Relaxed structures from a DFT study of atomic Ir adsorbed on Si-terminated IrSi(011) (axes b < a < c)

They can include metastable forms and reference structures, such as a clean host or a free molecule. Learned potentials proposed many of the starting structures, and made any amorphous part.

A slab (Ir49Si48), relaxed in rev-vdW-DF2 with the first 48 atoms held:
97
Lattice="13.176 0 0 -5.5698 11.9409 0 0 0 22.5" pbc="T T F"
Si 6.923 2.416 6
Si -0.296 2.818 6
Si 2.237 5.401 6
Si 8.194 5.803 6
Si -2.449 8.386 6
Si 3.507 8.788 6
Si 6.04 11.371 6
Si -1.179 11.774 6
Ir 0.398 0.6 6.788
Ir 4.62 2.107 6.788
Ir 8.888 3.585 6.788
Ir -0.066 5.092 6.788
Ir 4.201 6.571 6.788
Ir 8.423 8.078 6.788
Ir -0.485 9.556 6.788
Ir 3.737 11.063 6.788
Ir 6.696 0.194 7.05
Ir 10.963 1.672 7.05
Ir 2.009 3.179 7.05
Ir 6.277 4.657 7.05
Ir -2.677 6.164 7.05
Ir 1.59 7.643 7.05
Ir 5.812 9.15 7.05
Ir -3.096 10.628 7.05
Si 2.703 0.961 7.837
Si 8.66 1.364 7.837
Si 11.193 3.947 7.837
Si 3.973 4.349 7.837
Si 6.506 6.932 7.837
Si -0.713 7.334 7.837
Si 1.82 9.917 7.837
Si 7.777 10.319 7.837
Si 12.434 0.724 8.916
Si 5.215 1.126 8.916
Si 7.747 3.709 8.916
Si 0.528 4.111 8.916
Si 3.061 6.694 8.916
Si 9.018 7.096 8.916
Si -1.625 9.68 8.916
Si 4.331 10.082 8.916
Ir 10.131 0.415 9.704
Ir 1.222 1.894 9.704
Ir 5.444 3.401 9.704
Ir 9.712 4.879 9.704
Ir 0.758 6.386 9.704
Ir 5.025 7.864 9.704
Ir -3.929 9.371 9.704
Ir 0.339 10.849 9.704
Ir 7.526 1.499 9.925
Ir -1.372 2.983 9.922
Ir 2.843 4.488 9.921
Ir 7.117 5.968 9.918
Ir -1.821 7.502 9.938
Ir 2.431 8.966 9.926
Ir 6.646 10.464 9.915
Ir -2.274 11.928 9.927
Si 4.824 5.641 10.75
Si 7.311 8.25 10.749
Si 3.521 2.266 10.779
Si 9.513 2.652 10.755
Si -1.168 5.261 10.751
Si 0.156 8.636 10.785
Si 2.604 11.253 10.787
Si -4.564 11.613 10.767
Si -0.788 11.168 11.752
Si 0.143 2.167 11.891
Si 6.161 2.544 11.88
Si 8.626 5.152 11.887
Si 1.469 5.5 11.882
Si 3.93 8.14 11.867
Si -3.258 8.493 11.856
Si 5.299 11.508 11.88
Ir 11.009 1.88 12.622
Ir 2.205 3.297 12.609
Ir 6.318 4.876 12.602
Ir -2.508 6.282 12.595
Ir 1.604 7.857 12.614
Ir 5.979 9.286 12.597
Ir 6.845 0.385 12.701
Ir -3.044 10.8 12.708
Ir 8.398 2.913 12.815
Ir -0.459 4.354 12.816
Ir 3.701 5.904 12.81
Ir 8.012 7.345 12.812
Ir -1.089 8.825 12.814
Ir 3.344 10.332 12.816
Ir 7.535 11.87 12.848
Ir 4.244 1.42 12.955
Si 9.12 0.672 13.438
Si 10.366 4.082 13.417
Si -0.262 6.637 13.428
Si 5.672 7.075 13.427
Si 1.886 1.104 13.48
Si 4.452 3.701 13.459
Si 8.219 9.614 13.46
Si 1.31 9.815 13.876
Ir -0.582 11.006 14.083

A slab (Ir49Si48), relaxed in rev-vdW-DF2 with the first 48 atoms held:
97
Lattice="13.176 0 0 -5.5698 11.9409 0 0 0 22.5" pbc="T T F"
Si 6.923 2.416 6
Si -0.296 2.818 6
Si 2.237 5.401 6
Si 8.194 5.803 6
Si -2.449 8.386 6
Si 3.507 8.788 6
Si 6.04 11.371 6
Si -1.179 11.774 6
Ir 0.398 0.6 6.788
Ir 4.62 2.107 6.788
Ir 8.888 3.585 6.788
Ir -0.066 5.092 6.788
Ir 4.201 6.571 6.788
Ir 8.423 8.078 6.788
Ir -0.485 9.556 6.788
Ir 3.737 11.063 6.788
Ir 6.696 0.194 7.05
Ir 10.963 1.672 7.05
Ir 2.009 3.179 7.05
Ir 6.277 4.657 7.05
Ir -2.677 6.164 7.05
Ir 1.59 7.643 7.05
Ir 5.812 9.15 7.05
Ir -3.096 10.628 7.05
Si 2.703 0.961 7.837
Si 8.66 1.364 7.837
Si 11.193 3.947 7.837
Si 3.973 4.349 7.837
Si 6.506 6.932 7.837
Si -0.713 7.334 7.837
Si 1.82 9.917 7.837
Si 7.777 10.319 7.837
Si 12.434 0.724 8.916
Si 5.215 1.126 8.916
Si 7.747 3.709 8.916
Si 0.528 4.111 8.916
Si 3.061 6.694 8.916
Si 9.018 7.096 8.916
Si -1.625 9.68 8.916
Si 4.331 10.082 8.916
Ir 10.131 0.415 9.704
Ir 1.222 1.894 9.704
Ir 5.444 3.401 9.704
Ir 9.712 4.879 9.704
Ir 0.758 6.386 9.704
Ir 5.025 7.864 9.704
Ir -3.929 9.371 9.704
Ir 0.339 10.849 9.704
Ir 7.521 1.495 9.927
Ir -1.374 2.987 9.923
Ir 2.838 4.483 9.918
Ir 7.118 5.965 9.912
Ir -1.86 7.461 9.907
Ir 2.437 8.957 9.894
Ir 6.639 10.46 9.918
Ir -2.256 11.933 9.909
Si 3.517 2.267 10.748
Si 9.509 2.65 10.746
Si 4.824 5.634 10.733
Si 7.311 8.246 10.747
Si 0.114 8.648 10.665
Si -4.555 11.613 10.738
Si -1.18 5.256 10.785
Si 2.605 11.229 10.771
Si 3.933 8.116 11.842
Si 0.106 2.163 11.889
Si 6.151 2.478 11.889
Si 8.616 5.135 11.889
Si 1.431 5.455 11.879
Si -3.24 8.466 11.87
Si -0.744 11.072 11.895
Si 5.251 11.459 11.883
Ir 1.618 7.774 12.37
Ir 10.981 1.853 12.608
Ir 2.17 3.269 12.605
Ir 6.302 4.832 12.579
Ir -2.51 6.262 12.63
Ir 5.96 9.25 12.609
Ir -3.076 10.817 12.56
Ir 6.839 0.263 12.674
Ir -1 8.804 12.71
Ir 4.207 1.337 12.809
Ir 8.384 2.881 12.805
Ir 3.697 5.865 12.79
Ir 8.003 7.327 12.81
Ir 3.307 10.285 12.812
Ir 7.491 11.846 12.801
Ir -0.467 4.361 12.864
Si 9.095 0.634 13.439
Si 1.862 1.058 13.419
Si 4.426 3.625 13.413
Si 10.353 4.048 13.434
Si 5.663 7.027 13.412
Si 8.225 9.612 13.412
Si -0.296 6.652 13.607
Si 0.931 9.991 13.574
Ir 1.006 8.075 14.879
